Relaxed structures: P-4m2 AlInP2(112) [zincblende (110)] on I-42d CuGaSe2(110)

2 cells of AlInP2(112) on 2 of CuGaSe2(110), with [11-1] along [1-10]; the film is strained by −1.4% and −2.4% in the plane and +1.6% along its normal. The learned potential PET-MAD placed the film on the substrate, for up to three pairs of terminations. DFT then relaxed up to 6 Å on each side of the interface, with the rest of the substrate held and the rest of the film rigid, and the same atoms of each slab alone.

The interface (18 Al, 24 Cu, 24 Ga, 18 In, 36 P and 48 Se atoms), relaxed in r2SCAN+rVV10:
168
Lattice="4.6083 6.4309 0 -8.9742 6.4309 0 0 0 53.76" pbc="T T F"
Se -3.401 2.473 6.543
Se -5.584 8.904 6.543
Se -7.938 5.701 6.885
Se -1.146 5.7 6.885
Cu -1.494 3.41 7.488
Ga -5.898 6.819 7.463
Ga 0.893 6.819 7.463
Cu -3.676 9.841 7.488
Cu -6.474 9.459 8.685
Cu 0.317 9.459 8.685
Se 0.098 2.423 8.897
Se -4.485 5.522 8.893
Se 2.306 5.522 8.893
Ga -2.25 6.434 8.882
Ga 4.541 6.435 8.882
Se -2.085 8.853 8.897
Cu -5.586 6.423 10.838
Cu 1.205 6.423 10.838
Se -5.537 8.832 10.829
Se 1.254 8.832 10.829
Ga -1.067 3.226 10.853
Se -7.863 5.647 10.873
Se -1.071 5.647 10.873
Ga -3.25 9.657 10.853
Cu 0 0 12.831
Se 0.021 2.399 12.847
Ga -4.487 3.215 12.831
Ga 2.304 3.215 12.831
Se -4.448 5.639 12.816
Se 2.343 5.639 12.816
Cu -2.183 6.431 12.831
Se -2.161 8.83 12.847
Se -3.356 2.424 14.825
Cu -1.091 3.215 14.809
Se -1.07 5.615 14.794
Ga -5.579 6.431 14.809
Ga 1.213 6.431 14.809
Se -5.539 8.855 14.825
Cu -3.274 9.646 14.809
Se -3.253 12.045 14.794
Ga 0 0 16.787
Se 0.039 2.424 16.772
Cu -4.487 3.215 16.787
Cu 2.304 3.215 16.787
Se -4.466 5.615 16.802
Se 2.326 5.615 16.802
Ga -2.183 6.431 16.787
Se -2.144 8.855 16.772
Se -5.557 8.83 18.75
Se 1.234 8.83 18.75
Ga -1.091 3.215 18.765
Se -7.843 5.639 18.78
Se -1.052 5.639 18.78
Cu -5.579 6.431 18.765
Cu 1.213 6.431 18.765
Ga -3.274 9.646 18.765
Cu 0 0 20.743
Ga -4.487 3.215 20.743
Ga 2.304 3.215 20.743
Se -4.448 5.639 20.728
Se 2.343 5.639 20.728
Cu -2.183 6.431 20.743
Se 0.021 2.399 20.758
Se -2.161 8.83 20.758
Se -3.356 2.424 22.736
Cu -1.091 3.215 22.721
Se -1.07 5.615 22.706
Ga -5.579 6.431 22.721
Ga 1.213 6.431 22.721
Se -5.539 8.855 22.736
Cu -3.274 9.646 22.721
Se -3.253 12.045 22.706
Se 0.043 2.424 24.675
Cu -4.491 3.22 24.698
Se -4.474 5.611 24.704
Se 2.327 5.596 24.702
Ga -2.192 6.423 24.698
Ga 4.598 6.428 24.687
Se -2.143 8.853 24.692
Cu -6.665 9.632 24.715
Ga -1.115 3.224 26.646
Cu 1.2 6.423 26.637
Ga -3.311 9.671 26.649
Se -1.05 5.641 26.686
Se -7.867 5.651 26.684
Cu -5.606 6.417 26.657
Se -5.567 8.818 26.69
Se 1.223 8.806 26.651
Se -4.371 5.589 28.523
Se 0.123 2.308 28.566
Se 2.275 5.66 28.632
Se -2.149 8.8 28.64
Ga -4.399 3.205 28.707
Cu -2.114 6.367 28.741
Ga -6.572 9.7 28.729
Cu -4.384 12.734 28.733
P -3.297 11.959 30.5
P -1.1 5.799 30.628
P 1.257 8.707 30.571
In -1.07 3.331 30.735
Al 1.154 6.343 30.687
In -5.595 6.38 30.693
P -5.537 8.913 30.669
Al -3.284 9.665 30.702
P 2.308 5.537 32.586
P -2.191 8.742 32.581
In -4.288 12.782 32.635
In -4.453 3.194 32.674
Al -2.124 6.386 32.657
Al -6.653 9.624 32.676
P 0.096 2.437 32.774
P -4.375 5.697 32.783
P -1.087 5.537 34.619
P -5.573 8.76 34.607
Al -1.055 3.186 34.713
Al -5.546 6.406 34.718
In 1.266 6.389 34.718
In -3.218 9.62 34.719
P -3.301 2.466 34.8
P -7.787 5.692 34.809
P 0.005 2.331 36.654
P -4.482 5.547 36.654
Al -4.451 3.195 36.75
P 2.41 5.677 36.85
Al -8.938 6.41 36.75
In -2.123 6.387 36.755
P -2.077 8.893 36.85
In -6.61 9.602 36.755
P 1.224 8.771 38.691
P -3.263 11.987 38.691
In -1.025 3.18 38.791
In -5.512 6.396 38.791
Al 1.255 6.419 38.787
Al -3.232 9.635 38.787
P -0.979 5.686 38.886
P -5.466 8.902 38.886
P 2.322 5.565 40.727
P -2.165 8.78 40.727
In -4.414 3.189 40.828
In -8.901 6.405 40.828
Al -2.134 6.428 40.823
Al -6.621 9.644 40.823
P 0.119 2.48 40.923
P -4.368 5.695 40.923
Al -1.048 3.228 42.835
P -1.11 5.588 42.794
Al -5.536 6.444 42.835
In 1.256 6.418 42.825
P -5.597 8.803 42.794
In -3.231 9.633 42.825
P -3.29 2.494 42.98
P -7.777 5.709 42.98
P 0.037 2.353 44.761
P -4.45 5.568 44.761
Al -4.443 3.221 44.959
P 2.411 5.723 44.966
Al -8.93 6.436 44.959
In -2.1 6.429 45.005
P -2.076 8.939 44.966
In -6.587 9.645 45.005
In -1.349 3.416 46.529
In -5.836 6.631 46.529
Al 0.946 6.711 46.489
Al -3.541 9.926 46.489
P 1.008 8.946 47.056
P -3.479 12.161 47.056
P -1.023 5.772 47.24
P -5.51 8.987 47.24

The strained slab of P-4m2 AlInP2(112) [zincblende (110)] alone (18 Al, 18 In and 36 P atoms), relaxed in r2SCAN+rVV10:
72
Lattice="4.6083 6.4309 0 -8.9742 6.4309 0 0 0 30.24" pbc="T T F"
P 1.133 8.771 6.654
P -3.354 11.986 6.654
P -1.219 5.855 6.834
P -5.706 9.07 6.834
In -1.345 3.423 7.337
In -5.832 6.638 7.337
Al 0.885 6.608 7.421
Al -3.602 9.823 7.42
P 2.29 5.537 8.941
Al -2.151 6.394 8.943
P -2.197 8.753 8.941
Al -6.638 9.609 8.943
In 0.174 9.594 8.882
In -4.313 12.809 8.882
P 0.099 2.452 9.129
P -4.388 5.668 9.129
P -1.105 5.546 10.933
P -5.592 8.762 10.932
P -3.334 2.492 11.103
Al -1.078 3.187 11.065
P -7.821 5.707 11.103
Al -5.565 6.403 11.065
In 1.25 6.415 11.08
In -3.237 9.63 11.08
P -0.001 2.329 12.986
P -4.488 5.545 12.986
In -2.129 6.385 13.086
In -6.616 9.6 13.086
Al 0.151 9.624 13.081
Al -4.336 12.839 13.081
P 2.404 5.675 13.181
P -2.083 8.891 13.181
P 1.218 8.769 15.022
P -3.269 11.985 15.022
In -1.031 3.178 15.123
In -5.518 6.394 15.123
Al 1.249 6.417 15.118
Al -3.238 9.633 15.118
P -0.985 5.684 15.218
P -5.472 8.9 15.218
P 2.316 5.563 17.058
P -2.171 8.778 17.058
In -4.42 3.187 17.159
In -8.908 6.403 17.159
Al -2.14 6.426 17.154
Al -6.627 9.642 17.154
P 0.113 2.478 17.254
P -4.374 5.693 17.254
P -1.116 5.586 19.126
P -5.603 8.801 19.126
Al -1.055 3.226 19.166
Al -5.542 6.441 19.166
In 1.25 6.416 19.156
In -3.237 9.631 19.156
P -3.296 2.492 19.311
P -7.783 5.707 19.311
P 0.031 2.351 21.093
P -4.456 5.566 21.093
Al -4.449 3.219 21.29
P 2.405 5.721 21.297
Al -8.936 6.434 21.29
In -2.106 6.427 21.337
P -2.082 8.937 21.297
In -6.593 9.643 21.337
Al 0.94 6.709 22.82
Al -3.547 9.924 22.82
In -1.355 3.413 22.861
In -5.842 6.629 22.861
P 1.002 8.944 23.387
P -3.485 12.159 23.387
P -1.029 5.77 23.572
P -5.516 8.985 23.572
